Relaxed structures from a DFT study of interstitial H in amorphous Ga-Zn oxide (Ga:Zn = 1:2)

They can include metastable forms and reference structures, such as a clean host or a free molecule. Learned potentials proposed many of the starting structures, and made any amorphous part.

A periodic cell (Ga24HO84Zn48, charge +1), relaxed in r2SCAN:
157
Lattice="12.6149 0 0 0 12.6149 0 0 0 12.6149" pbc="T T T"
Zn 5.981 1.319 0.136
Ga 1.246 7.223 0.163
Zn 4.083 5.799 0.266
O 11.39 0.499 0.521
O 4.558 12.569 0.611
Zn 12.04 2.374 0.838
O 1.014 3.448 0.931
Zn 6.589 4.048 0.899
O 1.464 12.517 0.884
Zn 10.539 6.844 1.027
O 8.589 4.289 1.07
O 12.331 7.619 1.073
O 9.127 8.163 1.133
O 8.544 0.766 1.16
O 4.427 9.246 1.162
O 5.573 5.523 1.368
O 2.511 6.635 1.364
Ga 8.175 11.54 1.479
Ga 3.051 0.208 1.654
Zn 5.018 10.883 1.756
Zn 12.487 12.551 1.944
O 6.286 2.275 2.066
Zn 3.338 8.283 2.316
O 3.2 1.882 2.509
O 6.639 11.463 2.485
Ga 1.6 2.856 2.575
Zn 8.161 2.013 2.712
O 9.399 10.815 2.686
O 0.013 1.894 2.75
Zn 8.761 5.088 2.802
Ga 0.069 8.241 2.752
Ga 9.388 8.894 2.766
O 1.642 9.101 2.893
O 10.279 6.245 3.015
O 3.24 11.567 2.997
Zn 5.219 5.634 3.201
Zn 2.133 6.002 3.217
Ga 4.905 2.242 3.276
O 11.155 8.956 3.416
H 9.048 12.428 3.602
O 3.803 6.919 3.691
O 12.603 11.845 3.716
O 1.71 4.237 3.768
O 7.157 5.726 3.846
Zn 1.619 10.695 3.912
Zn 11.002 10.819 3.878
O 8.887 3.4 3.991
O 0.421 6.84 4.005
O 8.611 0.509 4.134
O 4.727 3.897 4.051
Zn 6.825 12.147 4.237
O 8.439 8.563 4.347
O 5.273 0.786 4.478
Zn 12.382 1.012 4.482
Ga 11.339 6.153 4.496
Ga 7.236 7.278 4.828
Zn 3.861 12.001 4.759
O 11.592 4.347 5.005
Ga 10.181 3.166 5.324
Ga 0.783 3.921 5.327
Zn 3.755 8.035 5.261
Zn 7.674 4.471 5.438
O 3.761 10.044 5.384
O 0.978 2.104 5.472
O 5.744 8.012 5.613
O 10.921 1.505 5.718
Zn 0.641 7.932 5.724
O 10.348 10.982 5.746
O 0.696 9.89 5.764
O 7.18 11.094 5.808
Ga 4.739 3.892 5.89
Zn 8.687 9.831 5.86
Zn 9.48 0.152 5.956
Zn 5.609 9.936 6.039
O 11.241 7.126 6.091
O 6.439 3.133 6.174
O 2.657 12.403 6.198
Zn 5.332 1.306 6.374
O 3.756 2.476 6.449
O 7.639 6.284 6.414
O 2.34 7.421 6.453
Ga 2.25 1.488 6.682
O 4.44 5.483 6.689
O 9.194 3.754 6.794
Ga 11.883 10.54 6.782
Zn 2.371 10.561 6.82
O 1.323 4.703 6.856
Zn 9.258 7.077 7.097
Ga 2.71 5.848 7.29
Zn 5.842 6.728 7.262
Zn 7.813 2.467 7.437
O 8.464 0.564 7.535
Zn 12.062 1.42 7.49
O 8.671 8.891 7.602
O 12.601 12.067 7.577
Zn 7.027 11.68 7.849
O 5.581 0.348 7.924
O 5.73 10.154 7.945
Zn 11.707 7.28 8.02
O 11.394 9.337 8.101
O 1.265 1.952 8.165
O 2.654 9.672 8.474
Zn 10.087 4.238 8.588
O 10.059 6.279 8.633
O 10.626 2.048 8.699
Zn 1.115 3.946 8.772
O 5.359 7.753 8.807
Ga 4.402 9.399 8.92
Zn 7.093 8.909 8.968
Ga 9.67 9.867 8.986
O 10.354 11.627 8.994
Ga 9.492 0.665 9.121
O 2.65 5.373 9.088
O 7.117 2.37 9.198
Ga 5.576 1.355 9.448
O 11.871 4.295 9.403
O 7.937 10.679 9.393
Ga 12.141 11.846 9.376
O 4.057 2.317 9.638
O 0.193 7.261 9.576
O 5.88 4.991 9.84
Zn 2.309 1.486 9.872
Zn 4.109 4.221 10.086
Zn 11.85 2.537 10.338
Zn 9.237 6.79 10.319
Zn 2.22 6.881 10.273
Zn 12.07 8.89 10.3
Zn 2.136 10.31 10.26
Ga 7.084 3.751 10.393
O 8.794 4.462 10.414
O 12.313 0.669 10.458
Zn 5.861 6.793 10.521
O 10.087 8.831 10.522
O 0.232 10.615 10.54
O 1.24 2.971 10.646
Zn 12 5.776 10.614
O 2.505 12.325 10.639
O 7.574 7.768 10.653
O 4.238 10.056 10.671
O 5.937 0.241 10.923
O 8.946 0.616 10.871
Zn 7.577 11.766 10.959
O 4.117 6.976 11.319
Zn 4.268 11.929 11.317
O 1.864 8.466 11.549
O 1.044 5.726 11.687
Zn 0.822 12.456 11.746
O 10.46 5.954 11.897
O 6.648 2.935 11.976
Ga 1.806 4.035 12.006
O 3.589 4.163 11.985
Zn 8.607 8.935 11.999
O 10.614 2.803 12.121
Ga 9.533 4.335 12.115
Zn 3.883 8.736 12.055
Ga 9.799 1.048 12.413
O 7.992 10.703 12.5

A periodic cell (Ga24HO84Zn48, charge +1), relaxed in HSE06:
157
Lattice="12.6149 0 0 0 12.6149 0 0 0 12.6149" pbc="T T T"
Zn 5.957 1.332 0.128
Ga 1.243 7.212 0.165
Zn 4.079 5.796 0.26
O 11.38 0.501 0.518
O 4.548 12.569 0.612
Zn 12.033 2.375 0.839
O 1.02 3.43 0.917
Zn 6.598 4.047 0.909
O 1.468 12.525 0.877
Zn 10.535 6.845 1.033
O 8.592 4.301 1.072
O 12.328 7.617 1.067
O 9.121 8.162 1.147
O 8.556 0.762 1.169
O 4.419 9.249 1.157
O 5.564 5.513 1.366
O 2.504 6.635 1.363
Ga 8.175 11.544 1.485
Ga 3.047 0.213 1.653
Zn 5.022 10.884 1.741
Zn 12.491 12.558 1.927
O 6.285 2.272 2.077
Zn 3.328 8.284 2.308
O 3.201 1.883 2.505
O 6.639 11.456 2.485
Ga 1.601 2.857 2.563
O 0.017 1.897 2.741
Zn 8.159 2.004 2.721
Ga 0.059 8.235 2.742
O 9.39 10.814 2.693
Zn 8.77 5.083 2.813
Ga 9.379 8.9 2.771
O 1.625 9.1 2.882
O 10.293 6.23 3.023
O 3.219 11.577 2.995
Zn 5.221 5.632 3.198
Zn 2.132 6.006 3.217
Ga 4.903 2.239 3.28
O 11.149 8.954 3.401
H 9.04 12.418 3.604
O 3.803 6.924 3.684
O 12.58 11.85 3.7
O 1.7 4.237 3.752
O 7.158 5.727 3.851
Zn 1.593 10.704 3.875
Zn 10.996 10.807 3.886
O 8.895 3.398 4.004
O 0.418 6.845 3.995
O 8.611 0.499 4.135
O 4.729 3.89 4.056
Zn 6.824 12.143 4.237
O 8.439 8.556 4.351
O 5.269 0.781 4.478
Zn 12.378 1.021 4.469
Ga 11.349 6.152 4.502
Ga 7.24 7.272 4.832
Zn 3.851 11.997 4.752
O 11.597 4.349 5.012
Ga 10.187 3.174 5.335
Ga 0.788 3.915 5.314
Zn 3.762 8.032 5.257
O 0.989 2.103 5.45
Zn 7.676 4.465 5.443
O 3.783 10.045 5.379
O 5.75 7.998 5.617
O 10.924 1.513 5.714
Zn 0.642 7.935 5.716
O 0.689 9.894 5.765
O 10.352 10.98 5.753
O 7.18 11.086 5.806
Ga 4.739 3.888 5.89
Zn 8.689 9.829 5.865
Zn 9.49 0.155 5.956
O 11.261 7.119 6.098
Zn 5.62 9.918 6.055
O 6.435 3.134 6.18
O 2.666 12.408 6.202
Zn 5.317 1.311 6.375
O 3.75 2.48 6.444
O 7.646 6.282 6.412
O 2.34 7.411 6.443
Ga 2.246 1.49 6.667
O 4.436 5.473 6.693
O 9.199 3.751 6.802
O 1.335 4.693 6.838
Ga 11.884 10.54 6.789
Zn 2.382 10.554 6.797
Zn 9.254 7.077 7.108
Ga 2.707 5.843 7.281
Zn 5.839 6.716 7.261
Zn 7.811 2.465 7.444
O 8.478 0.567 7.539
Zn 12.059 1.412 7.496
O 8.681 8.894 7.611
O 12.588 12.063 7.585
Zn 7.03 11.681 7.843
O 5.601 0.362 7.923
Zn 11.689 7.299 8.044
O 5.736 10.156 7.956
O 1.265 1.954 8.146
O 11.392 9.346 8.106
O 2.677 9.671 8.456
Zn 10.081 4.248 8.604
O 10.05 6.288 8.646
O 10.631 2.036 8.707
Zn 1.11 3.949 8.76
O 5.38 7.762 8.803
Ga 4.414 9.395 8.921
Zn 7.104 8.919 8.98
Ga 9.676 9.87 8.997
O 10.357 11.625 9.011
Ga 9.498 0.659 9.125
O 2.641 5.38 9.076
O 7.114 2.38 9.203
Ga 5.583 1.357 9.448
O 11.869 4.293 9.401
O 7.947 10.688 9.394
Ga 12.139 11.846 9.383
O 4.066 2.315 9.631
O 0.178 7.268 9.598
O 5.882 4.991 9.849
Zn 2.313 1.494 9.856
Zn 4.111 4.22 10.082
Zn 2.151 10.333 10.219
Zn 11.854 2.53 10.334
Zn 9.244 6.807 10.337
Zn 2.212 6.874 10.281
Zn 12.073 8.896 10.337
Ga 7.081 3.752 10.399
O 8.789 4.454 10.425
O 12.329 0.665 10.457
Zn 5.86 6.796 10.517
O 10.089 8.843 10.534
O 0.251 10.619 10.534
O 1.24 2.974 10.634
Zn 12 5.768 10.618
O 2.516 12.332 10.625
O 7.577 7.776 10.666
O 4.232 10.056 10.665
O 5.936 0.246 10.922
O 8.953 0.618 10.873
Zn 7.584 11.771 10.963
O 4.117 6.981 11.319
Zn 4.273 11.928 11.312
O 1.854 8.456 11.56
O 1.04 5.716 11.695
Zn 0.84 12.433 11.734
O 10.454 5.951 11.901
O 6.633 2.944 11.977
Ga 1.802 4.027 11.997
O 3.578 4.166 11.977
Zn 8.591 8.941 12.017
O 10.606 2.805 12.13
Ga 9.531 4.335 12.119
Zn 3.863 8.739 12.051
Ga 9.797 1.05 12.416
O 7.987 10.712 12.509

A periodic cell (Ga24HO84Zn48, net moment 1 μB), relaxed in r2SCAN:
157
Lattice="12.6149 0 0 0 12.6149 0 0 0 12.6149" pbc="T T T"
Zn 6.242 1.245 0.218
Ga 1.244 7.221 0.165
Zn 4.071 5.796 0.263
O 11.244 0.534 0.629
O 4.573 12.556 0.633
Zn 11.977 2.375 0.86
O 0.965 3.448 0.913
Zn 6.61 4.057 0.893
O 1.45 12.568 0.886
O 8.33 0.774 1.032
O 8.592 4.43 1.016
Zn 10.551 6.794 1.006
O 12.328 7.612 1.076
O 9.117 8.079 1.116
O 4.411 9.233 1.165
O 5.561 5.519 1.358
O 2.509 6.635 1.364
Ga 8.191 11.538 1.492
Ga 3.057 0.206 1.665
Zn 5.039 10.87 1.711
Zn 12.464 12.554 1.935
O 6.291 2.337 2.09
Zn 3.311 8.296 2.335
O 3.192 1.904 2.475
Ga 1.583 2.852 2.548
O 6.632 11.478 2.451
O 9.41 10.705 2.569
Ga 9.412 8.823 2.742
O 0 1.9 2.752
Zn 8.759 5.099 2.795
Ga 0.048 8.255 2.755
Zn 8.053 1.907 2.906
O 1.619 9.117 2.883
O 10.294 6.25 3.011
O 3.163 11.58 3.023
Zn 5.213 5.633 3.192
Zn 2.127 5.997 3.216
Ga 4.886 2.267 3.275
O 11.155 8.97 3.444
O 1.691 4.229 3.75
O 3.792 6.917 3.695
O 12.542 11.836 3.706
O 7.139 5.743 3.832
Zn 10.869 10.892 3.824
Zn 1.57 10.704 3.936
O 8.894 3.475 4.019
O 0.425 6.843 4.002
O 4.693 3.92 4.063
O 8.434 0.586 4.205
Zn 6.875 12.095 4.244
O 8.459 8.534 4.34
O 5.248 0.842 4.468
Zn 12.344 1.004 4.471
Ga 11.35 6.137 4.491
H 5.445 10.907 4.475
Zn 3.947 11.928 4.744
Ga 7.228 7.282 4.825
O 11.601 4.337 5.013
Ga 10.175 3.162 5.339
Ga 0.786 3.888 5.316
Zn 3.745 7.971 5.302
Zn 7.679 4.47 5.425
O 3.629 9.937 5.449
O 0.987 2.07 5.457
O 5.746 8.037 5.615
O 10.914 1.501 5.723
Zn 0.635 7.943 5.711
O 10.351 10.992 5.741
Zn 9.365 0.17 5.813
O 0.686 9.894 5.769
Ga 4.74 3.894 5.9
Zn 8.761 9.778 5.863
O 7.314 11.072 5.889
Zn 5.604 9.996 5.953
O 11.233 7.109 6.084
O 6.439 3.158 6.187
O 2.708 12.384 6.166
Zn 5.348 1.303 6.356
O 7.633 6.278 6.409
O 3.765 2.486 6.494
O 2.303 7.38 6.474
Ga 2.273 1.463 6.656
O 4.435 5.497 6.69
O 9.208 3.751 6.824
Ga 11.864 10.551 6.768
O 1.338 4.648 6.854
Zn 2.319 10.585 6.856
Zn 9.276 7.031 7.082
Ga 2.698 5.814 7.302
Zn 5.843 6.74 7.256
Zn 7.821 2.441 7.417
O 8.488 0.56 7.532
Zn 12.068 1.387 7.456
O 8.694 8.844 7.612
O 0.018 12.041 7.595
Zn 7.052 11.678 7.837
O 5.608 0.357 7.924
O 5.707 10.159 7.864
Zn 11.726 7.288 8.004
O 11.406 9.328 8.088
O 1.286 1.905 8.153
O 2.655 9.671 8.489
Zn 10.095 4.228 8.594
O 10.097 6.279 8.63
O 10.672 2.012 8.706
Zn 1.119 3.897 8.761
O 5.379 7.772 8.807
Zn 7.1 8.896 8.929
Ga 4.416 9.424 8.898
Ga 9.681 9.843 8.982
O 10.371 11.598 9.002
Ga 9.513 0.642 9.093
O 2.65 5.342 9.097
O 7.125 2.384 9.186
O 11.885 4.27 9.397
O 7.935 10.649 9.373
Ga 12.152 11.836 9.393
Ga 5.612 1.345 9.464
O 0.227 7.262 9.555
O 4.087 2.303 9.656
Zn 2.346 1.476 9.851
O 5.88 4.989 9.858
Zn 4.119 4.204 10.1
Zn 11.851 2.507 10.341
Zn 9.263 6.806 10.304
Zn 2.235 6.868 10.274
Zn 12.086 8.881 10.287
Zn 2.163 10.292 10.282
Ga 7.099 3.752 10.389
O 8.809 4.474 10.368
O 12.302 0.635 10.516
Zn 5.877 6.795 10.52
O 10.106 8.821 10.523
O 0.258 10.599 10.542
O 1.247 2.941 10.636
Zn 12.023 5.771 10.576
O 7.589 7.76 10.645
O 2.546 12.316 10.632
O 4.271 10.062 10.665
O 8.949 0.593 10.835
O 5.982 0.237 10.943
Zn 7.601 11.726 10.954
O 4.123 6.971 11.308
Zn 4.308 11.947 11.344
O 1.877 8.463 11.555
O 1.05 5.726 11.68
Zn 0.892 12.456 11.733
O 10.496 5.956 11.852
O 6.724 2.933 11.979
Ga 1.786 4.02 11.998
O 3.567 4.163 11.988
Zn 3.901 8.732 12.046
Zn 8.602 8.913 12.015
O 10.581 2.805 12.1
Ga 9.533 4.359 12.076
Ga 9.714 1.075 12.407
O 7.98 10.673 12.504

A periodic cell (Ga24HO84Zn48, net moment 1 μB), relaxed in HSE06:
157
Lattice="12.6149 0 0 0 12.6149 0 0 0 12.6149" pbc="T T T"
Zn 6.27 1.253 0.211
Ga 1.237 7.212 0.166
Zn 4.066 5.794 0.26
O 11.226 0.548 0.646
O 4.573 12.526 0.65
Zn 11.964 2.386 0.875
O 0.971 3.436 0.903
Zn 6.624 4.058 0.901
O 1.455 12.587 0.865
O 8.321 0.76 1.018
O 8.604 4.433 1.026
Zn 10.546 6.798 1.008
O 12.322 7.612 1.066
O 9.104 8.07 1.13
O 4.39 9.243 1.164
O 5.557 5.51 1.35
O 2.502 6.641 1.36
Ga 8.179 11.533 1.497
Ga 3.054 0.2 1.661
Zn 5.106 10.846 1.674
Zn 12.48 12.565 1.918
O 6.312 2.333 2.1
Zn 3.293 8.307 2.338
O 3.214 1.909 2.454
Ga 1.601 2.849 2.532
O 9.411 10.694 2.544
O 6.65 11.441 2.494
O 0.018 1.908 2.745
Ga 0.029 8.25 2.744
Ga 9.399 8.824 2.748
Zn 8.772 5.108 2.805
Zn 8.082 1.922 2.91
O 1.592 9.119 2.87
O 10.313 6.244 3.021
O 3.051 11.638 3.059
Zn 5.223 5.629 3.184
Zn 2.124 6.001 3.204
Ga 4.9 2.26 3.269
O 11.144 8.968 3.437
O 1.697 4.229 3.729
O 3.796 6.914 3.676
O 12.494 11.85 3.69
O 7.144 5.747 3.838
Zn 10.841 10.89 3.824
Zn 1.506 10.708 3.91
O 8.917 3.494 4.037
O 0.427 6.852 3.99
O 4.71 3.907 4.061
O 8.511 0.61 4.195
Zn 6.922 12.148 4.243
O 8.453 8.533 4.348
H 5.039 10.604 4.442
O 5.265 0.828 4.463
Zn 12.353 1.019 4.459
Ga 11.369 6.139 4.498
Zn 3.893 12.01 4.723
Ga 7.238 7.273 4.836
O 11.624 4.342 5.017
Ga 0.806 3.878 5.297
Zn 3.768 7.922 5.304
O 1.032 2.066 5.419
Ga 10.196 3.179 5.353
Zn 7.694 4.466 5.432
O 3.642 9.909 5.415
O 5.752 7.993 5.637
O 10.949 1.53 5.734
Zn 0.646 7.95 5.701
O 10.347 10.996 5.746
Zn 9.406 0.198 5.821
O 0.688 9.905 5.774
O 7.245 11.068 5.845
Ga 4.752 3.889 5.894
Zn 8.727 9.813 5.86
Zn 5.625 9.94 6
O 11.263 7.106 6.091
O 6.447 3.159 6.19
O 2.746 12.397 6.222
Zn 5.346 1.307 6.36
O 7.654 6.272 6.411
O 3.774 2.488 6.482
O 2.307 7.365 6.466
Ga 2.278 1.478 6.657
O 4.436 5.482 6.693
O 9.223 3.748 6.835
O 1.358 4.63 6.835
Zn 2.323 10.6 6.849
Ga 11.857 10.553 6.769
Zn 9.283 7.053 7.084
Ga 2.7 5.803 7.296
Zn 5.856 6.706 7.273
Zn 7.828 2.443 7.427
O 8.506 0.565 7.528
Zn 12.067 1.382 7.474
O 8.697 8.861 7.609
O 0.01 12.036 7.6
Zn 7.058 11.678 7.811
O 5.635 0.372 7.926
O 5.717 10.161 7.904
Zn 11.714 7.307 8.027
O 1.283 1.914 8.14
O 11.402 9.336 8.087
O 2.679 9.666 8.466
Zn 10.089 4.249 8.606
O 10.087 6.295 8.637
O 10.675 1.999 8.72
Zn 1.11 3.905 8.753
O 5.395 7.771 8.806
Zn 7.109 8.911 8.944
Ga 4.425 9.411 8.91
Ga 9.685 9.848 8.985
O 10.377 11.596 9.008
Ga 9.517 0.633 9.095
O 2.641 5.348 9.088
O 7.128 2.393 9.192
O 11.881 4.271 9.396
O 7.951 10.666 9.368
Ga 12.15 11.835 9.396
Ga 5.623 1.347 9.467
O 4.1 2.305 9.646
O 0.211 7.269 9.578
Zn 2.356 1.491 9.841
O 5.884 4.993 9.86
Zn 4.122 4.205 10.099
Zn 2.178 10.318 10.239
Zn 11.852 2.501 10.34
Zn 9.268 6.825 10.317
Zn 2.225 6.861 10.283
Zn 12.086 8.888 10.325
Ga 7.1 3.758 10.39
O 8.805 4.476 10.379
O 12.307 0.628 10.517
Zn 5.873 6.799 10.52
O 10.106 8.837 10.531
O 0.279 10.603 10.531
O 1.245 2.943 10.627
Zn 12.021 5.766 10.582
O 2.56 12.327 10.615
O 7.589 7.769 10.655
O 4.255 10.061 10.665
O 8.958 0.585 10.836
O 5.982 0.245 10.95
Zn 7.606 11.726 10.954
O 4.122 6.978 11.312
Zn 4.313 11.949 11.348
O 1.861 8.453 11.562
O 1.044 5.717 11.687
Zn 0.91 12.438 11.714
O 10.488 5.953 11.856
O 6.723 2.947 11.977
Ga 1.781 4.014 11.99
O 3.555 4.168 11.978
Zn 3.869 8.735 12.047
Zn 8.577 8.916 12.037
O 10.571 2.808 12.109
Ga 9.53 4.359 12.08
Ga 9.713 1.074 12.406
O 7.935 10.669 12.515

A periodic cell (Ga24HO84Zn48, charge -1), relaxed in r2SCAN:
157
Lattice="12.6149 0 0 0 12.6149 0 0 0 12.6149" pbc="T T T"
Zn 6.25 1.242 0.217
Ga 1.236 7.221 0.17
Zn 4.064 5.801 0.259
O 4.615 12.597 0.598
O 11.248 0.515 0.682
O 1.478 0.051 0.873
Zn 11.983 2.346 0.897
O 0.949 3.457 0.93
Zn 6.602 4.065 0.894
O 8.329 0.783 1.024
O 8.587 4.434 1.022
Zn 10.524 6.78 1.023
O 12.303 7.575 1.065
O 9.097 8.076 1.139
O 4.423 9.254 1.153
O 5.559 5.537 1.349
O 2.499 6.609 1.358
Ga 8.203 11.545 1.503
Ga 3.104 0.262 1.632
Zn 4.994 10.896 1.824
Zn 12.521 12.522 1.955
O 6.302 2.377 2.091
Zn 3.303 8.295 2.296
O 3.216 1.952 2.456
O 6.659 11.462 2.457
Ga 1.587 2.853 2.558
O 9.459 10.735 2.574
Ga 0.029 8.246 2.737
Ga 9.397 8.863 2.744
O 1.576 9.144 2.69
O 0.019 1.883 2.783
Zn 8.749 5.111 2.801
Zn 8.053 1.935 2.899
O 3.277 11.606 2.94
O 10.314 6.214 3.01
Zn 5.2 5.65 3.185
Zn 2.123 5.997 3.224
Ga 4.902 2.295 3.284
O 11.139 8.94 3.449
O 3.779 6.931 3.679
O 0.037 11.78 3.712
O 1.687 4.228 3.765
O 7.128 5.768 3.822
Zn 10.954 10.865 3.842
O 8.897 3.507 4.032
O 0.426 6.858 4.009
Zn 1.721 10.576 3.958
O 4.69 3.949 4.072
O 8.476 0.647 4.193
Zn 6.907 12.142 4.241
O 8.442 8.547 4.338
O 5.266 0.879 4.448
Zn 12.371 0.941 4.488
Ga 11.358 6.116 4.496
H 5.405 10.902 4.511
Zn 3.985 11.856 4.745
Ga 7.195 7.309 4.812
O 11.611 4.313 5.017
O 3.217 9.903 5.195
Ga 10.178 3.132 5.338
Ga 0.789 3.854 5.328
Zn 3.684 8.036 5.264
Zn 7.688 4.49 5.426
O 1.004 2.037 5.469
O 5.702 8.078 5.592
O 10.927 1.476 5.723
Zn 0.629 7.918 5.749
O 10.369 10.989 5.737
Zn 9.32 0.122 5.817
O 0.563 9.826 5.828
Ga 4.758 3.894 5.909
Zn 8.784 9.77 5.873
Zn 5.696 10.043 5.868
O 7.459 11.153 5.904
O 11.195 7.063 6.099
O 6.456 3.176 6.181
O 2.79 12.376 6.211
Zn 5.321 1.27 6.329
O 7.599 6.305 6.396
O 3.772 2.5 6.514
O 2.3 7.342 6.484
Ga 2.3 1.442 6.669
O 4.442 5.487 6.715
O 9.224 3.753 6.826
Ga 11.816 10.535 6.822
Zn 2.257 10.55 6.803
O 1.337 4.616 6.868
Zn 9.26 7.009 7.079
Zn 5.806 6.781 7.23
Ga 2.699 5.786 7.309
Zn 12.077 1.37 7.446
Zn 7.814 2.446 7.407
O 8.508 0.597 7.554
O 8.683 8.822 7.624
O 0.002 12.026 7.628
O 5.667 10.179 7.771
Zn 7.066 11.68 7.809
O 5.637 0.376 7.911
Zn 11.701 7.276 8.014
O 11.362 9.31 8.143
O 1.297 1.887 8.162
O 2.642 9.679 8.462
Zn 10.107 4.216 8.593
O 10.075 6.265 8.64
O 10.706 2.013 8.718
Zn 1.116 3.88 8.772
O 5.382 7.801 8.801
Ga 4.408 9.455 8.85
Zn 7.085 8.892 8.912
Ga 9.653 9.83 9.009
O 10.35 11.589 9.028
Ga 9.526 0.658 9.101
O 2.646 5.33 9.11
O 7.125 2.411 9.183
O 11.89 4.271 9.416
O 7.904 10.635 9.369
Ga 12.132 11.834 9.423
Ga 5.629 1.351 9.453
O 0.214 7.257 9.558
O 4.101 2.303 9.664
Zn 2.366 1.473 9.849
O 5.874 5.001 9.882
Zn 4.118 4.203 10.111
Zn 9.246 6.789 10.317
Zn 2.231 6.865 10.278
Zn 12.074 8.88 10.289
Zn 2.163 10.301 10.252
Zn 11.858 2.502 10.36
Ga 7.096 3.761 10.398
O 8.812 4.465 10.383
Zn 5.868 6.812 10.523
O 12.271 0.622 10.559
Zn 12.014 5.775 10.592
O 10.094 8.813 10.551
O 4.273 10.067 10.631
O 0.263 10.593 10.552
O 2.558 12.312 10.627
O 1.25 2.923 10.652
O 7.583 7.758 10.656
O 8.963 0.606 10.842
O 6.002 0.228 10.91
Zn 7.618 11.73 10.954
O 4.117 6.984 11.308
Zn 4.332 11.942 11.339
O 1.873 8.457 11.555
O 1.048 5.722 11.68
Zn 0.918 12.47 11.733
O 10.485 5.947 11.862
O 6.712 2.935 11.981
Ga 1.776 4.016 12.011
O 3.557 4.162 11.995
Zn 3.901 8.755 12.038
Zn 8.603 8.91 12.029
O 10.593 2.793 12.125
Ga 9.538 4.342 12.089
Ga 9.735 1.054 12.423
O 8.049 10.692 12.497

A periodic cell (Ga24HO84Zn48, charge -1), relaxed in HSE06:
157
Lattice="12.6149 0 0 0 12.6149 0 0 0 12.6149" pbc="T T T"
Zn 6.25 1.249 0.216
Ga 1.228 7.204 0.175
Zn 4.06 5.799 0.25
O 4.617 12.598 0.594
O 11.231 0.519 0.699
O 1.489 0.052 0.862
Zn 11.967 2.352 0.91
O 0.952 3.44 0.919
Zn 6.608 4.062 0.905
O 8.326 0.775 1.025
O 8.59 4.44 1.029
Zn 10.516 6.779 1.032
O 12.298 7.563 1.062
O 4.411 9.256 1.14
O 9.09 8.075 1.154
O 5.549 5.526 1.346
O 2.491 6.6 1.357
Ga 8.202 11.543 1.51
Ga 3.109 0.272 1.621
Zn 4.993 10.892 1.82
Zn 12.533 12.527 1.94
O 6.302 2.376 2.103
Zn 3.296 8.29 2.281
O 3.218 1.955 2.45
Ga 1.591 2.853 2.546
O 6.664 11.431 2.463
O 9.462 10.734 2.574
Ga 0.019 8.238 2.727
O 1.559 9.137 2.661
O 0.028 1.885 2.777
Zn 8.755 5.108 2.813
Ga 9.389 8.871 2.75
Zn 8.053 1.933 2.908
O 3.278 11.619 2.924
O 10.325 6.198 3.02
Zn 5.201 5.649 3.18
Zn 2.119 5.999 3.225
Ga 4.9 2.293 3.288
O 11.133 8.931 3.439
O 3.777 6.934 3.669
O 0.031 11.782 3.697
O 1.68 4.225 3.752
O 7.127 5.773 3.827
Zn 10.964 10.847 3.849
Zn 1.724 10.578 3.909
O 8.904 3.509 4.049
O 0.423 6.863 4.004
O 4.692 3.943 4.075
O 8.465 0.645 4.2
Zn 6.902 12.134 4.24
O 8.441 8.544 4.344
O 5.259 0.879 4.449
Zn 12.372 0.945 4.476
Ga 11.366 6.117 4.504
H 5.394 10.89 4.52
Zn 3.975 11.858 4.732
Ga 7.197 7.307 4.814
O 11.617 4.316 5.024
O 3.191 9.902 5.154
Ga 0.793 3.848 5.317
Zn 3.681 8.041 5.253
Ga 10.185 3.141 5.35
Zn 7.689 4.487 5.433
O 1.01 2.035 5.456
O 5.702 8.071 5.589
O 10.932 1.484 5.716
Zn 0.629 7.921 5.744
O 10.376 10.99 5.741
Zn 9.323 0.124 5.816
O 0.549 9.826 5.843
Ga 4.758 3.893 5.908
Zn 8.797 9.769 5.881
Zn 5.731 10.031 5.878
O 7.467 11.145 5.906
O 11.208 7.057 6.108
O 6.452 3.181 6.188
O 2.804 12.384 6.217
Zn 5.299 1.277 6.333
O 7.604 6.307 6.393
O 3.764 2.508 6.507
O 2.3 7.335 6.473
Ga 2.297 1.446 6.658
O 4.438 5.479 6.718
O 9.229 3.75 6.835
Zn 2.257 10.546 6.769
Ga 11.813 10.537 6.835
O 1.347 4.609 6.851
Zn 9.257 7.009 7.087
Zn 5.8 6.775 7.223
Ga 2.696 5.784 7.3
Zn 12.073 1.364 7.446
Zn 7.811 2.446 7.414
O 8.522 0.601 7.559
O 8.696 8.824 7.635
O 12.602 12.026 7.641
O 5.679 10.183 7.78
Zn 7.075 11.684 7.808
O 5.658 0.389 7.909
Zn 11.678 7.296 8.041
O 1.297 1.889 8.148
O 11.36 9.321 8.156
O 2.669 9.682 8.43
Zn 10.099 4.226 8.608
O 10.712 1.999 8.726
O 10.062 6.271 8.653
Zn 1.11 3.886 8.759
O 5.401 7.809 8.794
Ga 4.422 9.453 8.845
Zn 7.1 8.899 8.923
Ga 9.661 9.83 9.026
O 10.352 11.588 9.047
Ga 9.531 0.654 9.106
O 2.637 5.337 9.097
O 7.125 2.42 9.189
O 11.886 4.268 9.415
O 7.916 10.641 9.373
Ga 12.126 11.839 9.434
Ga 5.638 1.353 9.451
O 0.196 7.26 9.579
O 4.113 2.305 9.654
Zn 2.374 1.489 9.833
O 5.876 5.002 9.896
Zn 4.118 4.204 10.107
Zn 2.181 10.345 10.189
Zn 9.251 6.802 10.336
Zn 2.218 6.856 10.288
Zn 12.086 8.886 10.332
Zn 11.863 2.495 10.357
Ga 7.093 3.762 10.405
O 8.807 4.457 10.397
Zn 5.864 6.817 10.519
O 0.288 10.601 10.542
O 12.275 0.617 10.573
O 1.25 2.925 10.639
Zn 12.01 5.766 10.598
O 10.1 8.821 10.568
O 4.257 10.069 10.618
O 2.572 12.329 10.613
O 7.584 7.764 10.666
O 8.972 0.608 10.846
O 6.006 0.229 10.904
Zn 7.63 11.734 10.959
O 4.114 6.99 11.307
Zn 4.341 11.943 11.334
O 1.851 8.439 11.566
O 1.039 5.707 11.687
Zn 0.936 12.444 11.722
O 10.475 5.942 11.868
O 6.704 2.941 11.984
Ga 1.77 4.007 12.004
O 3.545 4.164 11.985
Zn 3.865 8.762 12.028
Zn 8.591 8.913 12.047
O 10.582 2.794 12.138
Ga 9.532 4.34 12.096
Ga 9.732 1.054 12.429
O 8.047 10.697 12.505
